Relaxed surfaces of Ru3HfAl2 (P-3m1)

Miller indices refer to the conventional cell with roughly a = 4.3 Å, c = 10.7 Å. A slab's termination, or an adsorbate's site, needn't be the most stable one. Unless it was free, the lattice is the bulk crystal's, which may come from another functional.

A (11-20) slab (32 Al, 16 Hf and 48 Ru atoms), relaxed in RPBE:
96
Lattice="7.6253 0 0 0 21.5955 0 0 0 21.6037" pbc="T T F"
Hf 2.528 1.042 7.41
Hf 5.097 9.755 7.41
Hf 2.528 11.84 7.41
Hf 5.097 20.553 7.41
Ru 0 0 7.483
Ru 5.082 1.846 7.495
Ru 2.543 8.952 7.495
Ru 0 10.798 7.483
Ru 5.082 12.644 7.495
Ru 2.543 19.75 7.495
Al 0.003 2.777 7.563
Ru 2.51 3.707 7.617
Ru 0 5.399 7.645
Ru 5.116 7.091 7.617
Al 7.623 8.021 7.563
Al 0.003 13.574 7.563
Ru 2.51 14.505 7.617
Ru 0 16.197 7.645
Ru 5.116 17.889 7.617
Al 7.623 18.819 7.563
Al 5.081 4.485 7.668
Al 2.544 6.313 7.668
Al 5.081 15.282 7.668
Al 2.544 17.111 7.668
Ru 3.813 0 9.623
Ru 3.813 10.798 9.623
Hf 6.357 0.994 9.666
Ru 1.304 1.882 9.691
Al 3.833 2.748 9.677
Al 1.273 4.515 9.731
Al 6.353 6.283 9.731
Al 3.792 8.05 9.677
Ru 6.321 8.916 9.691
Hf 1.268 9.804 9.666
Hf 6.357 11.791 9.666
Ru 1.304 12.68 9.691
Al 3.833 13.545 9.677
Al 1.273 15.312 9.731
Al 6.353 17.081 9.731
Al 3.792 18.848 9.677
Ru 6.321 19.713 9.691
Hf 1.268 20.602 9.666
Ru 6.38 3.673 9.771
Ru 3.813 5.399 9.768
Ru 1.246 7.124 9.771
Ru 6.38 14.471 9.771
Ru 3.813 16.197 9.768
Ru 1.246 17.922 9.771
Ru 2.567 3.673 11.833
Ru 0 5.399 11.835
Ru 5.058 7.124 11.833
Ru 2.567 14.471 11.833
Ru 0 16.197 11.835
Ru 5.058 17.922 11.833
Hf 2.544 0.994 11.938
Ru 5.117 1.882 11.913
Al 0.02 2.748 11.926
Al 5.085 4.515 11.873
Al 2.54 6.283 11.873
Al 7.605 8.05 11.926
Ru 2.508 8.916 11.913
Hf 5.081 9.804 11.938
Hf 2.544 11.791 11.938
Ru 5.117 12.68 11.913
Al 0.02 13.545 11.926
Al 5.085 15.312 11.873
Al 2.54 17.081 11.873
Al 7.605 18.848 11.926
Ru 2.508 19.713 11.913
Hf 5.081 20.602 11.938
Ru 0 0 11.98
Ru 0 10.798 11.98
Al 1.268 4.485 13.936
Al 6.357 6.313 13.936
Al 1.268 15.282 13.936
Al 6.357 17.111 13.936
Al 3.815 2.777 14.041
Ru 6.322 3.707 13.987
Ru 3.813 5.399 13.959
Ru 1.303 7.091 13.987
Al 3.81 8.021 14.041
Al 3.815 13.574 14.041
Ru 6.322 14.505 13.987
Ru 3.813 16.197 13.959
Ru 1.303 17.889 13.987
Al 3.81 18.819 14.041
Ru 3.813 0 14.121
Ru 1.27 1.846 14.108
Ru 6.356 8.952 14.108
Ru 3.813 10.798 14.121
Ru 1.27 12.644 14.108
Ru 6.356 19.75 14.108
Hf 6.341 1.042 14.194
Hf 1.284 9.755 14.194
Hf 6.341 11.84 14.194
Hf 1.284 20.553 14.194

A (11-20) slab with N added as an adsorbate (32 Al, 16 Hf, 1 N and 48 Ru atoms), relaxed in RPBE with the first 48 atoms held:
97
Lattice="7.6253 0 0 0 21.5955 0 0 0 21.6037" pbc="T T F"
Ru 0 0 6.233
Hf 2.528 1.042 6.16
Ru 5.082 1.846 6.245
Ru 2.543 8.952 6.245
Hf 5.097 9.755 6.16
Ru 0 10.798 6.233
Hf 2.528 11.84 6.16
Ru 5.082 12.644 6.245
Ru 2.543 19.75 6.245
Hf 5.097 20.553 6.16
Al 0.003 2.777 6.313
Al 7.623 8.021 6.313
Al 0.003 13.574 6.313
Al 7.623 18.819 6.313
Ru 2.51 3.707 6.367
Al 5.081 4.485 6.418
Ru 0 5.399 6.395
Al 2.544 6.313 6.418
Ru 5.116 7.091 6.367
Ru 2.51 14.505 6.367
Al 5.081 15.282 6.418
Ru 0 16.197 6.395
Al 2.544 17.111 6.418
Ru 5.116 17.889 6.367
Ru 3.813 0 8.373
Hf 6.357 0.994 8.416
Ru 1.304 1.882 8.441
Al 3.833 2.748 8.427
Al 3.792 8.05 8.427
Ru 6.321 8.916 8.441
Hf 1.268 9.804 8.416
Ru 3.813 10.798 8.373
Hf 6.357 11.791 8.416
Ru 1.304 12.68 8.441
Al 3.833 13.545 8.427
Al 3.792 18.848 8.427
Ru 6.321 19.713 8.441
Hf 1.268 20.602 8.416
Ru 6.38 3.673 8.521
Al 1.273 4.515 8.481
Ru 3.813 5.399 8.518
Al 6.353 6.283 8.481
Ru 1.246 7.124 8.521
Ru 6.38 14.471 8.521
Al 1.273 15.312 8.481
Ru 3.813 16.197 8.518
Al 6.353 17.081 8.481
Ru 1.246 17.922 8.521
Ru 2.565 3.669 10.579
Al 5.081 4.512 10.622
Ru 7.615 5.392 10.583
Al 2.531 6.276 10.615
Ru 5.045 7.12 10.578
Ru 2.564 14.46 10.611
Al 5.105 15.319 10.628
Ru 0.014 16.214 10.58
Al 2.551 17.081 10.619
Ru 5.065 17.929 10.581
Ru 0 0.003 10.73
Hf 2.546 0.993 10.685
Ru 5.118 1.881 10.663
Al 0.019 2.744 10.676
Al 7.594 8.039 10.688
Ru 2.497 8.927 10.686
Hf 5.092 9.788 10.665
Hf 2.549 11.785 10.665
Ru 5.127 12.648 10.691
Al 0.015 13.572 10.652
Al 7.606 18.853 10.675
Ru 2.509 19.72 10.66
Hf 5.084 20.605 10.687
Ru 0.008 10.811 10.765
Ru 6.321 3.707 12.736
Al 1.265 4.447 12.685
Ru 3.802 5.391 12.711
Al 6.332 6.318 12.687
Ru 1.28 7.03 12.742
Al 3.913 13.721 12.729
Al 1.32 15.317 12.709
Ru 3.85 16.27 12.715
Al 6.388 17.11 12.698
Ru 1.32 17.906 12.73
Al 3.814 2.777 12.791
Al 3.77 8.006 12.771
Ru 6.422 14.498 12.751
Al 3.82 18.863 12.796
Ru 3.812 0.011 12.873
Hf 6.338 1.042 12.949
Ru 1.272 1.834 12.862
Ru 6.251 8.971 12.874
Ru 1.364 12.643 12.95
Ru 6.363 19.755 12.861
Hf 1.285 20.565 12.948
Hf 1.183 9.623 13.012
Ru 3.751 10.886 12.962
Hf 6.33 11.848 12.956
N 2.196 11.318 13.985

A (11-20) slab with N added as an adsorbate (32 Al, 16 Hf, 1 N and 48 Ru atoms), relaxed in RPBE with the first 48 atoms held:
97
Lattice="7.6253 0 0 0 21.5955 0 0 0 21.6037" pbc="T T F"
Ru 0 0 6.233
Hf 2.528 1.042 6.16
Ru 5.082 1.846 6.245
Ru 2.543 8.952 6.245
Hf 5.097 9.755 6.16
Ru 0 10.798 6.233
Hf 2.528 11.84 6.16
Ru 5.082 12.644 6.245
Ru 2.543 19.75 6.245
Hf 5.097 20.553 6.16
Al 0.003 2.777 6.313
Al 7.623 8.021 6.313
Al 0.003 13.574 6.313
Al 7.623 18.819 6.313
Ru 2.51 3.707 6.367
Al 5.081 4.485 6.418
Ru 0 5.399 6.395
Al 2.544 6.313 6.418
Ru 5.116 7.091 6.367
Ru 2.51 14.505 6.367
Al 5.081 15.282 6.418
Ru 0 16.197 6.395
Al 2.544 17.111 6.418
Ru 5.116 17.889 6.367
Ru 3.813 0 8.373
Hf 6.357 0.994 8.416
Ru 1.304 1.882 8.441
Al 3.833 2.748 8.427
Al 3.792 8.05 8.427
Ru 6.321 8.916 8.441
Hf 1.268 9.804 8.416
Ru 3.813 10.798 8.373
Hf 6.357 11.791 8.416
Ru 1.304 12.68 8.441
Al 3.833 13.545 8.427
Al 3.792 18.848 8.427
Ru 6.321 19.713 8.441
Hf 1.268 20.602 8.416
Ru 6.38 3.673 8.521
Al 1.273 4.515 8.481
Ru 3.813 5.399 8.518
Al 6.353 6.283 8.481
Ru 1.246 7.124 8.521
Ru 6.38 14.471 8.521
Al 1.273 15.312 8.481
Ru 3.813 16.197 8.518
Al 6.353 17.081 8.481
Ru 1.246 17.922 8.521
Ru 2.58 3.682 10.583
Al 5.093 4.519 10.624
Ru 0 5.406 10.58
Al 2.541 6.29 10.625
Ru 5.056 7.126 10.581
Ru 2.55 14.461 10.58
Al 5.06 15.299 10.624
Ru 0.008 16.204 10.626
Al 2.555 17.069 10.602
Ru 5.062 17.937 10.599
Al 7.6 18.842 10.648
Hf 2.56 1.016 10.68
Ru 5.136 1.884 10.662
Al 0.035 2.762 10.668
Al 7.601 8.051 10.674
Ru 2.504 8.915 10.663
Hf 5.073 9.8 10.682
Ru 7.619 10.79 10.728
Hf 2.536 11.788 10.684
Ru 5.107 12.667 10.658
Al 0.009 13.541 10.674
Ru 2.493 19.705 10.703
Hf 5.068 20.614 10.659
Ru 0.011 21.586 10.761
Ru 6.35 3.72 12.735
Al 1.282 4.527 12.678
Ru 3.822 5.401 12.711
Al 6.354 6.322 12.688
Ru 1.294 7.107 12.738
Ru 6.288 14.437 12.736
Al 1.211 15.249 12.715
Ru 3.704 16.164 12.717
Al 6.201 16.965 12.659
Al 3.854 2.779 12.79
Al 3.804 8.017 12.796
Al 3.789 13.554 12.803
Ru 1.194 17.893 12.811
Al 3.814 18.776 12.783
Hf 6.392 1.078 12.927
Ru 1.308 1.9 12.86
Ru 6.346 8.955 12.857
Hf 1.281 9.756 12.948
Ru 3.796 10.786 12.871
Hf 6.324 11.796 12.949
Ru 1.25 12.627 12.861
Ru 6.397 19.58 12.912
Ru 3.928 21.573 12.873
Hf 1.44 20.748 13.026
N 0.322 19.135 13.921

A (11-20) slab with N added as an adsorbate (32 Al, 16 Hf, 1 N and 48 Ru atoms), relaxed in RPBE with the first 48 atoms held:
97
Lattice="7.6253 0 0 0 21.5955 0 0 0 21.6037" pbc="T T F"
Ru 0 0 6.233
Hf 2.528 1.042 6.16
Ru 5.082 1.846 6.245
Ru 2.543 8.952 6.245
Hf 5.097 9.755 6.16
Ru 0 10.798 6.233
Hf 2.528 11.84 6.16
Ru 5.082 12.644 6.245
Ru 2.543 19.75 6.245
Hf 5.097 20.553 6.16
Al 0.003 2.777 6.313
Al 7.623 8.021 6.313
Al 0.003 13.574 6.313
Al 7.623 18.819 6.313
Ru 2.51 3.707 6.367
Al 5.081 4.485 6.418
Ru 0 5.399 6.395
Al 2.544 6.313 6.418
Ru 5.116 7.091 6.367
Ru 2.51 14.505 6.367
Al 5.081 15.282 6.418
Ru 0 16.197 6.395
Al 2.544 17.111 6.418
Ru 5.116 17.889 6.367
Ru 3.813 0 8.373
Hf 6.357 0.994 8.416
Ru 1.304 1.882 8.441
Al 3.833 2.748 8.427
Al 3.792 8.05 8.427
Ru 6.321 8.916 8.441
Hf 1.268 9.804 8.416
Ru 3.813 10.798 8.373
Hf 6.357 11.791 8.416
Ru 1.304 12.68 8.441
Al 3.833 13.545 8.427
Al 3.792 18.848 8.427
Ru 6.321 19.713 8.441
Hf 1.268 20.602 8.416
Ru 6.38 3.673 8.521
Al 1.273 4.515 8.481
Ru 3.813 5.399 8.518
Al 6.353 6.283 8.481
Ru 1.246 7.124 8.521
Ru 6.38 14.471 8.521
Al 1.273 15.312 8.481
Ru 3.813 16.197 8.518
Al 6.353 17.081 8.481
Ru 1.246 17.922 8.521
Ru 2.574 3.676 10.58
Al 5.091 4.517 10.624
Ru 0.002 5.397 10.585
Al 2.539 6.282 10.622
Ru 5.056 7.122 10.58
Ru 2.565 14.482 10.64
Al 5.104 15.292 10.581
Ru 0.011 16.208 10.634
Al 2.535 17.077 10.59
Ru 5.034 17.911 10.611
Al 7.581 18.86 10.634
Ru 0.021 0.012 10.73
Hf 2.561 0.998 10.682
Ru 5.129 1.887 10.664
Al 0.029 2.751 10.674
Al 7.598 8.045 10.673
Ru 2.501 8.909 10.662
Hf 5.069 9.798 10.682
Ru 7.611 10.787 10.725
Hf 2.525 11.786 10.683
Ru 5.1 12.666 10.662
Al 7.62 13.542 10.685
Ru 2.506 19.699 10.691
Hf 5.102 20.618 10.683
Ru 6.335 3.705 12.737
Al 1.277 4.486 12.684
Ru 3.814 5.398 12.707
Al 6.352 6.308 12.685
Ru 1.296 7.085 12.735
Al 1.13 15.158 12.741
Al 6.337 17.128 12.693
Al 3.831 2.782 12.792
Al 3.8 8.013 12.794
Al 3.774 13.51 12.793
Ru 6.218 14.51 12.75
Ru 3.758 16.21 12.789
Ru 1.356 17.853 12.79
Al 3.922 18.924 12.777
Ru 6.44 19.738 12.844
Ru 3.837 0.011 12.875
Hf 6.361 1.047 12.948
Ru 1.291 1.853 12.856
Ru 6.335 8.94 12.854
Hf 1.265 9.737 12.944
Ru 3.793 10.772 12.87
Hf 6.306 11.813 12.948
Ru 1.233 12.586 12.864
Hf 1.331 20.604 12.968
N 2.238 16.556 13.808
